Relaxed structures: R-3m Sr2NBr(0001) on Fm-3m LiF(100)

6 cells of Sr2NBr(0001) on 10 of LiF(100), with [2-1-10] along [010]; the film is strained by +1.1% and −2.7% in the plane and +0.6% along its normal. The learned potential PET-MAD placed the film on the substrate, for up to three pairs of terminations. DFT then relaxed up to 6 Å on each side of the interface, with the rest of the substrate held and the rest of the film rigid, and the same atoms of each slab alone.

The interface (18 Br, 90 F, 90 Li, 18 N and 36 Sr atoms), relaxed in r2SCAN+rVV10:
252
Lattice="-5.6093 5.6093 0 -8.4139 -5.6093 0 0 0 53.76" pbc="T T F"
F -9.812 -4.207 6.753
F -7.007 -4.207 6.753
Li -8.412 -2.807 6.835
Li -5.608 -2.807 6.835
F -12.616 -1.403 6.753
F -9.812 -1.403 6.753
F -7.007 -1.403 6.753
F -4.202 -1.403 6.753
Li -11.217 -0.002 6.835
Li -8.412 -0.002 6.835
Li -5.608 -0.002 6.835
Li -2.803 -0.002 6.835
F -9.812 1.402 6.753
F -7.007 1.402 6.753
F -4.202 1.402 6.753
Li -8.412 2.803 6.835
Li -5.608 2.803 6.835
Li -2.803 2.803 6.835
F -7.007 4.207 6.753
Li -5.608 5.607 6.835
Li -9.812 -4.205 8.769
Li -7.007 -4.205 8.769
F -11.216 -2.805 8.779
F -8.411 -2.805 8.779
F -5.607 -2.805 8.779
Li -12.617 -1.401 8.769
Li -9.812 -1.401 8.769
Li -7.007 -1.401 8.769
Li -4.203 -1.401 8.769
F -14.021 -0.001 8.779
F -11.216 -0.001 8.779
F -8.411 0 8.779
F -5.607 -0.001 8.779
F -2.802 -0.001 8.779
Li -9.812 1.404 8.769
Li -7.007 1.404 8.769
Li -4.203 1.404 8.769
F -8.411 2.804 8.779
F -5.607 2.804 8.779
Li -7.007 4.209 8.769
F -7.012 -4.207 10.768
Li -8.414 -2.805 10.768
Li -5.609 -2.805 10.768
F -9.816 -1.402 10.768
F -7.012 -1.402 10.768
F -4.207 -1.402 10.768
Li -11.219 0 10.768
Li -8.414 0 10.768
Li -5.609 0 10.768
Li -2.805 0 10.768
Li 0 0 10.768
F -9.816 1.402 10.768
F -7.012 1.402 10.768
F -4.207 1.402 10.768
F -1.402 1.402 10.768
Li -8.414 2.805 10.768
Li -5.609 2.805 10.768
Li -2.805 2.805 10.768
F -7.012 4.207 10.768
F -4.207 4.207 10.768
Li -7.012 -4.207 12.752
F -8.414 -2.805 12.752
F -5.609 -2.805 12.752
Li -9.816 -1.402 12.752
Li -7.012 -1.402 12.752
Li -4.207 -1.402 12.752
F -11.219 0 12.752
F -8.414 0 12.752
F -5.609 0 12.752
F -2.805 0 12.752
F 0 0 12.752
Li -9.816 1.402 12.752
Li -7.012 1.402 12.752
Li -4.207 1.402 12.752
Li -1.402 1.402 12.752
F -8.414 2.805 12.752
F -5.609 2.805 12.752
F -2.805 2.805 12.752
Li -7.012 4.207 12.752
Li -4.207 4.207 12.752
F -7.012 -4.207 14.735
Li -8.414 -2.805 14.735
Li -5.609 -2.805 14.735
F -9.816 -1.402 14.735
F -7.012 -1.402 14.735
F -4.207 -1.402 14.735
Li -11.219 0 14.735
Li -8.414 0 14.735
Li -5.609 0 14.735
Li -2.805 0 14.735
Li 0 0 14.735
F -9.816 1.402 14.735
F -7.012 1.402 14.735
F -4.207 1.402 14.735
F -1.402 1.402 14.735
Li -8.414 2.805 14.735
Li -5.609 2.805 14.735
Li -2.805 2.805 14.735
F -7.012 4.207 14.735
F -4.207 4.207 14.735
Li -7.012 -4.207 16.718
F -8.414 -2.805 16.718
F -5.609 -2.805 16.718
Li -9.816 -1.402 16.718
Li -7.012 -1.402 16.718
Li -4.207 -1.402 16.718
F -11.219 0 16.718
F -8.414 0 16.718
F -5.609 0 16.718
F -2.805 0 16.718
F 0 0 16.718
Li -9.816 1.402 16.718
Li -7.012 1.402 16.718
Li -4.207 1.402 16.718
Li -1.402 1.402 16.718
F -8.414 2.805 16.718
F -5.609 2.805 16.718
F -2.805 2.805 16.718
Li -7.012 4.207 16.718
Li -4.207 4.207 16.718
F -7.012 -4.208 18.698
Li -8.413 -2.807 18.703
Li -5.611 -2.804 18.701
F -9.815 -1.403 18.699
F -7.009 -1.404 18.697
F -4.206 -1.402 18.703
Li -11.22 -0.002 18.7
Li -8.409 -0.003 18.699
Li -5.608 0 18.703
Li -2.803 0.001 18.706
Li -0.002 0.001 18.703
F -9.815 1.403 18.698
F -7.009 1.402 18.696
F -4.206 1.401 18.704
F -1.403 1.403 18.702
Li -8.411 2.806 18.701
Li -5.61 2.805 18.702
Li -2.803 2.803 18.704
F -7.012 4.21 18.699
F -4.208 4.205 18.7
Li -7.005 -4.21 20.696
F -11.214 -2.806 20.685
F -8.406 -2.809 20.683
F -5.619 -2.804 20.68
Li -12.616 -1.404 20.693
Li -9.818 -1.403 20.691
Li -7.004 -1.406 20.695
Li -4.205 -1.404 20.699
F -11.225 -0.002 20.672
F -8.395 -0.007 20.668
F -5.615 0.001 20.687
F -2.798 0 20.695
F -0.006 0.003 20.682
Li -9.817 1.401 20.678
Li -7.009 1.401 20.692
Li -4.2 1.402 20.701
Li -1.41 1.404 20.705
F -8.4 2.805 20.677
F -5.618 2.806 20.678
Li -7.017 4.211 20.699
Li -8.415 -2.803 22.619
Li -11.208 -0.006 22.646
Li -8.418 0.001 22.607
Li -5.593 -0.005 22.645
F -9.801 1.383 22.598
Li -8.427 2.803 22.634
Li -5.602 2.806 22.613
Li -5.607 5.609 22.615
F -9.805 -4.207 22.721
F -7.015 -4.209 22.719
Li -11.22 -2.798 22.679
Li -5.593 -2.818 22.659
F -9.795 -1.399 22.652
F -7.012 -1.402 22.742
F -4.211 -1.417 22.654
Li -2.816 0.003 22.687
F -7.01 1.401 22.739
F -4.218 1.419 22.66
F -7.007 4.201 22.731
F -4.223 4.218 22.661
Br -11.169 -1.831 25.585
Br -3.668 0.042 25.587
Br -10.252 1.938 25.595
Sr -9.104 -2.452 27.746
Sr -5.267 -1.547 27.683
Sr -1.622 -0.581 27.75
Sr -11.811 0.315 27.678
Sr -8.174 1.294 27.743
Sr -4.329 2.184 27.679
N -6.892 -3.083 29.035
N -5.958 0.658 29.029
N -5.018 4.394 29.033
N -9.665 -0.285 29.071
N -2.185 1.584 29.078
N -8.73 3.456 29.078
Sr -8.415 -4.65 30.377
Sr -11.248 -1.836 30.395
Sr -7.483 -0.909 30.374
Sr -3.769 0.034 30.398
Sr -10.316 1.905 30.395
Sr -6.546 2.829 30.375
Br -9.085 -2.494 32.7
Br -5.345 -1.559 32.7
Br -1.606 -0.624 32.7
Br -11.89 0.311 32.7
Br -8.15 1.246 32.7
Br -4.41 2.181 32.7
Sr -6.904 -3.117 35.025
Sr -9.709 -0.313 35.025
Sr -5.969 0.622 35.025
Sr -2.229 1.557 35.025
Sr -8.774 3.427 35.025
Sr -5.034 4.362 35.025
N -8.46 -4.672 36.364
N -11.264 -1.868 36.364
N -7.525 -0.933 36.364
N -3.785 0.002 36.364
N -10.329 1.872 36.364
N -6.59 2.807 36.364
Sr -9.081 -2.49 37.702
Sr -5.341 -1.555 37.702
Sr -1.602 -0.62 37.702
Sr -11.885 0.315 37.702
Sr -8.146 1.25 37.702
Sr -4.406 2.184 37.702
Br -6.903 -3.117 40.027
Br -9.708 -0.312 40.027
Br -5.969 0.623 40.027
Br -2.229 1.557 40.027
Br -8.773 3.427 40.027
Br -5.034 4.362 40.027
Sr -11.276 -1.899 42.342
Sr -3.797 -0.03 42.342
Sr -10.341 1.84 42.342
Sr -8.503 -4.694 42.363
Sr -7.568 -0.955 42.363
Sr -6.633 2.785 42.363
N -5.39 -1.579 43.644
N -11.934 0.291 43.644
N -4.455 2.16 43.644
N -9.092 -2.521 43.702
N -1.613 -0.651 43.702
N -8.158 1.218 43.702
Sr -6.876 -3.155 44.991
Sr -5.941 0.584 44.991
Sr -5.006 4.324 44.991
Sr -9.791 -0.315 45.072
Sr -2.312 1.555 45.072
Sr -8.856 3.425 45.072
Br -11.378 -1.917 47.18
Br -3.899 -0.047 47.18
Br -10.443 1.823 47.18

The strained slab of R-3m Sr2NBr(0001) alone (18 Br, 18 N and 36 Sr atoms), relaxed in r2SCAN+rVV10:
72
Lattice="-5.6093 5.6093 0 -8.4139 -5.6093 0 0 0 35.84" pbc="T T F"
Br -11.13 -1.834 7.114
Br -3.654 0.037 7.113
Br -10.197 1.906 7.114
Sr -5.23 -1.566 9.22
Sr -11.774 0.304 9.219
Sr -4.295 2.174 9.219
Sr -9.082 -2.46 9.299
Sr -1.604 -0.59 9.298
Sr -8.147 1.28 9.298
N -6.863 -3.094 10.579
N -9.638 -0.295 10.631
N -5.928 0.646 10.58
N -2.159 1.574 10.631
N -8.703 3.444 10.63
N -4.994 4.385 10.579
Sr -8.386 -4.662 11.923
Sr -11.223 -1.846 11.947
Sr -7.451 -0.922 11.923
Sr -3.744 0.024 11.947
Sr -10.288 1.894 11.948
Sr -6.516 2.818 11.923
Br -9.054 -2.501 14.255
Br -5.314 -1.566 14.255
Br -1.575 -0.631 14.255
Br -11.858 0.304 14.255
Br -8.119 1.239 14.255
Br -4.379 2.174 14.255
Sr -6.873 -3.124 16.58
Sr -9.677 -0.32 16.58
Sr -5.938 0.615 16.58
Sr -2.198 1.55 16.58
Sr -8.742 3.42 16.58
Sr -5.003 4.355 16.58
N -8.428 -4.679 17.919
N -11.233 -1.875 17.919
N -7.494 -0.94 17.919
N -3.754 -0.005 17.919
N -10.298 1.865 17.919
N -6.559 2.8 17.919
Sr -9.05 -2.497 19.258
Sr -5.31 -1.562 19.258
Sr -1.57 -0.627 19.258
Sr -11.854 0.308 19.258
Sr -8.115 1.243 19.258
Sr -4.375 2.178 19.258
Br -6.872 -3.124 21.583
Br -9.677 -0.319 21.583
Br -5.937 0.616 21.583
Br -2.198 1.55 21.583
Br -8.742 3.42 21.583
Br -5.003 4.355 21.583
Sr -8.472 -4.701 23.918
Sr -11.244 -1.906 23.898
Sr -7.537 -0.962 23.918
Sr -3.765 -0.036 23.898
Sr -10.309 1.833 23.898
Sr -6.602 2.778 23.918
N -5.359 -1.586 25.2
N -11.903 0.284 25.2
N -4.424 2.154 25.2
N -9.061 -2.528 25.257
N -1.582 -0.658 25.257
N -8.126 1.212 25.257
Sr -6.845 -3.162 26.547
Sr -5.91 0.577 26.547
Sr -4.975 4.317 26.547
Sr -9.759 -0.322 26.627
Sr -2.28 1.548 26.627
Sr -8.825 3.418 26.627
Br -11.347 -1.924 28.735
Br -3.868 -0.054 28.735
Br -10.412 1.816 28.735
